Relaxed structures from a DFT study of Ti(CH3NCH2)(N(CH3)2)2Cp adsorbed on N/Ti-terminated TiN(100)

They can include metastable forms and reference structures, such as a clean host or a free molecule. Learned potentials proposed many of the starting structures, and made any amorphous part.

A slab (C11H22N63Ti61), relaxed in rev-vdW-DF2 with the first 60 atoms held:
157
Lattice="12.3329 0 0 -5.8037 10.882 0 0 0 27.5" pbc="T T F"
N 0.01 0 6
Ti 7.627 0.363 6
N 2.912 0.726 6
Ti 10.529 1.088 6
N 5.814 1.451 6
Ti 1.098 1.814 6
N 8.716 2.176 6
Ti 4 2.539 6
N -0.715 2.902 6
Ti 6.902 3.265 6
N 2.186 3.627 6
Ti 9.804 3.99 6
N 5.088 4.353 6
Ti 0.373 4.715 6
N 7.99 5.078 6
Ti 3.275 5.441 6
N -1.441 5.804 6
Ti 6.177 6.167 6
N 1.461 6.529 6
Ti -3.255 6.892 6
N 4.363 7.255 6
Ti -0.353 7.617 6
N 7.265 7.98 6
Ti 2.549 8.343 6
N -2.166 8.706 6
Ti 5.451 9.068 6
N 0.736 9.431 6
Ti -3.98 9.794 6
N 3.637 10.156 6
Ti -1.078 10.519 6
Ti 0.01 0 8.115
N 7.627 0.363 8.115
Ti 2.912 0.726 8.115
N 10.529 1.088 8.115
Ti 5.814 1.451 8.115
N 1.098 1.814 8.115
Ti 8.716 2.176 8.115
N 4 2.539 8.115
Ti -0.715 2.902 8.115
N 6.902 3.265 8.115
Ti 2.186 3.627 8.115
N 9.804 3.99 8.115
Ti 5.088 4.353 8.115
N 0.373 4.715 8.115
Ti 7.99 5.078 8.115
N 3.275 5.441 8.115
Ti -1.441 5.804 8.115
N 6.177 6.167 8.115
Ti 1.461 6.529 8.115
N -3.255 6.892 8.115
Ti 4.363 7.255 8.115
N -0.353 7.617 8.115
Ti 7.265 7.98 8.115
N 2.549 8.343 8.115
Ti -2.166 8.706 8.115
N 5.451 9.068 8.115
Ti 0.736 9.431 8.115
N -3.98 9.794 8.115
Ti 3.637 10.156 8.115
N -1.078 10.519 8.115
Ti 7.666 0.369 10.235
N 2.909 0.729 10.245
N 5.816 1.448 10.245
Ti 1.068 1.814 10.231
Ti 3.991 2.542 10.224
Ti 6.918 3.253 10.223
N 2.181 3.625 10.242
Ti 9.812 3.953 10.23
N 5.088 4.35 10.244
Ti 0.359 4.689 10.225
N 7.992 5.076 10.242
Ti 3.27 5.442 10.222
N -1.442 5.797 10.242
Ti 6.167 6.166 10.217
N 1.461 6.53 10.246
Ti -3.247 6.89 10.216
N 4.362 7.26 10.241
Ti -0.349 7.617 10.216
N 7.261 7.981 10.239
Ti 2.566 8.369 10.227
N -2.167 8.705 10.24
Ti 5.434 9.098 10.234
N 0.741 9.436 10.244
Ti -3.99 9.804 10.226
Ti -1.076 10.515 10.221
N 0.002 0.007 10.264
N 8.721 2.172 10.262
N -0.719 2.895 10.253
N 3.643 10.164 10.263
Ti 10.526 1.092 10.377
Ti 2.925 0.727 12.242
Ti 5.796 1.45 12.232
Ti 2.196 3.63 12.244
Ti 5.087 4.351 12.236
Ti 7.983 5.09 12.227
Ti -1.445 5.82 12.234
Ti 1.46 6.529 12.229
Ti 4.364 7.238 12.236
Ti 7.274 7.957 12.221
Ti -2.168 8.704 12.232
Ti 0.721 9.427 12.237
N 7.603 0.357 12.347
N 1.117 1.813 12.337
N 9.796 4.018 12.334
N 0.381 4.739 12.342
N 5.465 9.049 12.343
Ti -5.731 10.863 12.332
Ti 8.673 2.202 12.389
N 3.999 2.54 12.392
Ti -0.707 2.933 12.403
N 6.882 3.275 12.361
N 3.272 5.443 12.39
N 6.175 6.165 12.39
N -3.255 6.89 12.387
N -0.352 7.617 12.387
N 2.538 8.325 12.353
N -3.963 9.774 12.352
Ti 3.624 10.13 12.429
N -1.079 10.517 12.394
N 10.536 1.091 12.518
H 6.494 9.713 14.421
Ti 10.455 1.212 14.598
N -0.623 3.029 14.572
N 3.622 10.001 14.59
H 7.412 1.949 14.748
H 1.318 2.186 14.747
C 8.441 2.375 14.741
H 8.325 3.482 14.741
H 1.269 3.992 14.67
H 5.168 8.523 14.738
H -3.293 10.452 14.731
H 7.54 0.09 14.838
H 10.022 4.316 14.821
H 3.495 7.896 14.837
H -0.718 5.132 14.87
H 1.682 9.186 14.922
C -5.512 10.547 15.047
C 0.758 3.073 15.05
C 4.165 8.743 15.113
C -1.276 4.209 15.155
C 2.28 10.091 15.185
C -4.132 10.776 15.349
N 9.237 1.911 15.82
C 11.878 0.148 16.189
H 0.796 3.137 16.152
H 4.217 8.745 16.22
H -1.261 4.164 16.261
H 2.33 10.119 16.292
H 5.057 10.735 16.461
C 1.767 0.511 16.603
C 0.466 0.68 17.114
H 2.689 0.836 17.084
C 8.855 2.163 17.181
H 7.871 1.706 17.407
H 8.758 3.251 17.368
H 9.604 1.753 17.875
H 0.207 1.131 18.071

A slab (C11H22N63Ti61), relaxed in rev-vdW-DF2 with the first 60 atoms held:
157
Lattice="12.3329 0 0 -5.8037 10.882 0 0 0 27.5" pbc="T T F"
N 0.01 0 6
Ti 7.627 0.363 6
N 2.912 0.726 6
Ti 10.529 1.088 6
N 5.814 1.451 6
Ti 1.098 1.814 6
N 8.716 2.176 6
Ti 4 2.539 6
N -0.715 2.902 6
Ti 6.902 3.265 6
N 2.186 3.627 6
Ti 9.804 3.99 6
N 5.088 4.353 6
Ti 0.373 4.715 6
N 7.99 5.078 6
Ti 3.275 5.441 6
N -1.441 5.804 6
Ti 6.177 6.167 6
N 1.461 6.529 6
Ti -3.255 6.892 6
N 4.363 7.255 6
Ti -0.353 7.617 6
N 7.265 7.98 6
Ti 2.549 8.343 6
N -2.166 8.706 6
Ti 5.451 9.068 6
N 0.736 9.431 6
Ti -3.98 9.794 6
N 3.637 10.156 6
Ti -1.078 10.519 6
Ti 0.01 0 8.115
N 7.627 0.363 8.115
Ti 2.912 0.726 8.115
N 10.529 1.088 8.115
Ti 5.814 1.451 8.115
N 1.098 1.814 8.115
Ti 8.716 2.176 8.115
N 4 2.539 8.115
Ti -0.715 2.902 8.115
N 6.902 3.265 8.115
Ti 2.186 3.627 8.115
N 9.804 3.99 8.115
Ti 5.088 4.353 8.115
N 0.373 4.715 8.115
Ti 7.99 5.078 8.115
N 3.275 5.441 8.115
Ti -1.441 5.804 8.115
N 6.177 6.167 8.115
Ti 1.461 6.529 8.115
N -3.255 6.892 8.115
Ti 4.363 7.255 8.115
N -0.353 7.617 8.115
Ti 7.265 7.98 8.115
N 2.549 8.343 8.115
Ti -2.166 8.706 8.115
N 5.451 9.068 8.115
Ti 0.736 9.431 8.115
N -3.98 9.794 8.115
Ti 3.637 10.156 8.115
N -1.078 10.519 8.115
N 0.014 0 10.241
Ti 7.609 0.333 10.231
N 2.917 0.724 10.242
Ti 10.526 1.093 10.211
N 5.813 1.443 10.245
Ti 1.097 1.817 10.22
N 8.713 2.174 10.246
Ti 4.006 2.54 10.221
N -0.714 2.907 10.24
Ti 6.904 3.263 10.217
N 2.183 3.632 10.248
Ti 9.818 4.016 10.23
N 5.087 4.355 10.245
Ti 0.363 4.747 10.232
N 7.995 5.082 10.241
Ti 3.259 5.449 10.231
Ti 6.182 6.161 10.221
Ti -3.221 6.9 10.245
N 4.361 7.256 10.239
N 7.268 7.977 10.243
Ti 2.513 8.34 10.212
Ti 5.45 9.074 10.217
Ti -3.961 9.782 10.228
N 3.633 10.155 10.24
Ti -1.066 10.485 10.228
N -1.438 5.807 10.253
N 1.449 6.536 10.278
N -2.165 8.707 10.252
N 0.73 9.418 10.275
Ti -0.37 7.615 10.375
Ti 0.01 0 12.231
Ti 2.902 0.754 12.233
Ti 5.816 1.454 12.232
Ti 8.716 2.172 12.23
Ti -0.705 2.881 12.235
Ti 2.19 3.627 12.238
Ti 5.085 4.354 12.238
Ti 7.974 5.073 12.236
Ti 4.38 7.257 12.221
Ti 7.25 7.98 12.234
Ti 3.653 10.168 12.227
N 9.789 3.952 12.341
N 0.383 4.697 12.349
N 2.585 8.364 12.264
N -1.068 10.537 12.329
N 7.634 0.364 12.398
N 10.53 1.088 12.383
N 1.101 1.817 12.389
N 4.004 2.54 12.391
N 6.9 3.261 12.386
N 3.282 5.444 12.399
Ti -1.455 5.743 12.394
N 6.175 6.166 12.389
Ti 1.477 6.52 12.38
N -3.289 6.885 12.367
Ti -2.205 8.75 12.384
N 5.451 9.072 12.389
N -4.003 9.817 12.355
N -0.404 7.602 12.489
Ti 0.766 9.424 12.458
H 2.477 7.342 14.19
N 1.002 8.889 14.539
N -1.433 5.558 14.609
Ti -0.651 7.52 14.579
N -2.174 8.992 14.59
H 8.766 5.675 14.658
C 1.495 7.532 14.676
H -0.988 10.745 14.747
H 3.044 0.156 14.751
H -4.28 9.182 14.784
H -0.621 3.598 14.89
H 9.446 4.035 14.871
H 0.583 4.922 14.931
H -3.668 7.509 14.941
C 9.594 5.106 15.112
C -1.946 10.346 15.088
C -0.441 4.652 15.217
C -3.452 8.556 15.178
H 2.637 9.998 15.311
H 1.07 10.844 15.359
C 1.549 9.86 15.484
H 1.596 7.192 15.716
H 9.533 5.227 16.206
H -1.975 10.372 16.194
H -0.523 4.678 16.317
H -3.448 8.676 16.273
H 1.417 9.541 16.531
H -0.749 8.81 16.875
C -0.665 7.732 17.05
H -2.833 7.158 17.397
C -1.779 6.969 17.582
H 1.521 7.58 17.644
C 0.508 7.186 17.71
C -1.291 5.97 18.409
C 0.131 6.108 18.49
H -1.887 5.217 18.923
H 0.799 5.477 19.075

A slab (C11H22N63Ti61), relaxed in rev-vdW-DF2 with the first 60 atoms held:
157
Lattice="12.3329 0 0 -5.8037 10.882 0 0 0 27.5" pbc="T T F"
N 0.01 0 6
Ti 7.627 0.363 6
N 2.912 0.726 6
Ti 10.529 1.088 6
N 5.814 1.451 6
Ti 1.098 1.814 6
N 8.716 2.176 6
Ti 4 2.539 6
N -0.715 2.902 6
Ti 6.902 3.265 6
N 2.186 3.627 6
Ti 9.804 3.99 6
N 5.088 4.353 6
Ti 0.373 4.715 6
N 7.99 5.078 6
Ti 3.275 5.441 6
N -1.441 5.804 6
Ti 6.177 6.167 6
N 1.461 6.529 6
Ti -3.255 6.892 6
N 4.363 7.255 6
Ti -0.353 7.617 6
N 7.265 7.98 6
Ti 2.549 8.343 6
N -2.166 8.706 6
Ti 5.451 9.068 6
N 0.736 9.431 6
Ti -3.98 9.794 6
N 3.637 10.156 6
Ti -1.078 10.519 6
Ti 0.01 0 8.115
N 7.627 0.363 8.115
Ti 2.912 0.726 8.115
N 10.529 1.088 8.115
Ti 5.814 1.451 8.115
N 1.098 1.814 8.115
Ti 8.716 2.176 8.115
N 4 2.539 8.115
Ti -0.715 2.902 8.115
N 6.902 3.265 8.115
Ti 2.186 3.627 8.115
N 9.804 3.99 8.115
Ti 5.088 4.353 8.115
N 0.373 4.715 8.115
Ti 7.99 5.078 8.115
N 3.275 5.441 8.115
Ti -1.441 5.804 8.115
N 6.177 6.167 8.115
Ti 1.461 6.529 8.115
N -3.255 6.892 8.115
Ti 4.363 7.255 8.115
N -0.353 7.617 8.115
Ti 7.265 7.98 8.115
N 2.549 8.343 8.115
Ti -2.166 8.706 8.115
N 5.451 9.068 8.115
Ti 0.736 9.431 8.115
N -3.98 9.794 8.115
Ti 3.637 10.156 8.115
N -1.078 10.519 8.115
N 0.017 0.005 10.245
Ti 7.629 0.364 10.222
Ti 10.538 1.086 10.223
N 5.811 1.454 10.228
Ti 1.127 1.822 10.25
N 8.715 2.179 10.245
N -0.712 2.901 10.239
Ti 6.879 3.27 10.226
Ti 9.8 3.994 10.224
Ti 0.389 4.707 10.221
N 7.986 5.078 10.246
Ti 3.282 5.407 10.239
N -1.44 5.805 10.24
Ti 6.162 6.14 10.236
N 1.466 6.527 10.236
Ti -3.259 6.898 10.221
N 4.363 7.245 10.248
Ti -0.353 7.621 10.224
N 7.263 7.979 10.248
Ti 2.555 8.339 10.22
N -2.166 8.712 10.242
Ti 5.455 9.068 10.222
N 0.734 9.434 10.244
Ti -3.968 9.815 10.231
N 3.642 10.155 10.245
Ti -1.094 10.54 10.236
N 2.914 0.732 10.271
Ti 3.981 2.545 10.252
N 2.184 3.627 10.264
N 5.082 4.341 10.269
Ti 5.854 1.446 12.239
Ti 8.727 2.177 12.234
Ti -0.723 2.905 12.231
Ti 7.982 5.075 12.239
Ti -1.448 5.812 12.226
Ti 1.46 6.542 12.232
Ti 4.371 7.253 12.236
Ti 7.268 7.975 12.233
Ti -2.159 8.711 12.238
Ti 0.742 9.428 12.231
Ti 3.638 10.156 12.238
Ti -5.797 10.879 12.238
N 3.987 2.53 12.342
N 0.357 4.733 12.331
N 7.638 0.361 12.393
Ti 2.913 0.746 12.396
N 10.53 1.087 12.397
N 1.082 1.812 12.393
N 6.923 3.263 12.352
Ti 2.161 3.644 12.392
N 9.805 3.994 12.396
Ti 5.054 4.31 12.399
N 3.277 5.448 12.359
N 6.176 6.167 12.394
N -3.257 6.894 12.39
N -0.352 7.622 12.396
N 2.554 8.343 12.393
N 5.455 9.066 12.394
N -3.978 9.784 12.366
N -1.062 10.517 12.356
H 5.208 1.62 14.165
H 1.45 5.977 14.52
H 0.243 2.63 14.649
N 5.042 3.729 14.646
N 1.95 3.906 14.702
H -0.127 4.373 14.713
H -2.253 9.499 14.67
H -4.502 10.153 14.706
N 2.922 0.65 14.834
H 6.897 4.752 14.803
H 3.189 5.625 14.829
C 5.396 2.386 14.941
H 0.812 0.952 15.048
H -0.933 10.658 14.989
C 0.56 3.59 15.085
C 2.167 5.31 15.064
C 1.58 0.196 15.25
C -1.982 10.435 15.213
C 5.919 4.689 15.325
H 5.477 5.697 15.311
H 6.31 2.193 15.514
Ti 3.418 2.614 15.617
H 1.962 5.513 16.132
H 0.407 3.522 16.178
H -2.075 10.182 16.286
H -4.257 10.827 16.328
H 6.139 4.414 16.371
H 4.268 4.855 17.514
C 3.883 3.843 17.601
H 1.675 4.167 17.646
C 4.648 2.65 17.689
H 5.73 2.577 17.702
C 2.515 3.481 17.659
H 1.513 1.494 17.819
C 3.75 1.561 17.786
C 2.431 2.074 17.767
H 4.033 0.516 17.858
